Relaxed surfaces of Sn2TiZrO6 (R3)

Miller indices refer to the conventional cell with roughly a = 5.2 Å, c = 21.3 Å. A slab's termination, or an adsorbate's site, needn't be the most stable one. Unless it was free, the lattice is the bulk crystal's, which may come from another functional.

A (0001) slab (12 O, 4 Sn, 2 Ti and 2 Zr atoms), relaxed in r2SCAN with the first 8 atoms held:
20
Lattice="5.2563 0 0 -2.6282 4.5521 0 0 0 26.5339" pbc="T T F"
O 3.428 0.083 10.77
O 0.986 1.542 10.77
O 3.471 2.927 10.77
Sn 0 0 11.882
Sn 0 3.035 14.652
O 1.647 0.031 15.757
O 4.406 1.411 15.757
O 1.831 3.111 15.757
Sn 0 0 7.498
O 1.832 0.077 8.605
O 4.274 1.548 8.605
O 1.779 2.928 8.605
Ti 2.628 1.517 9.67
Zr 0 3.035 9.707
Ti 0 0 16.829
Zr 2.628 1.517 16.852
O 3.612 0.026 17.922
O 0.844 1.411 17.922
O 3.428 3.115 17.922
Sn 0 3.035 19.033
